Relaxed crystal structures

Ba2SrTeO6 (R-3), relaxed in HSE06:
{"group": "R-3", "cell": {"a": 6.107, "c": 14.704}, "sites": [["Ba", "6c", 0, 0, 0.2522], ["Sr", "3a", 0, 0, 0], ["Te", "3b", 0, 0, 0.5], ["O", "18f", 0.0417, 0.469, 0.2422]]}

Ba2MgTeO6 (Fm-3m), relaxed in HSE06:
{"group": "Fm-3m", "cell": {"a": 8.122}, "sites": [["Ba", "8c", 0.25, 0.25, 0.25], ["Te", "4a", 0, 0, 0], ["Mg", "4b", 0.5, 0.5, 0.5], ["O", "24e", 0.2374, 0, 0]]}
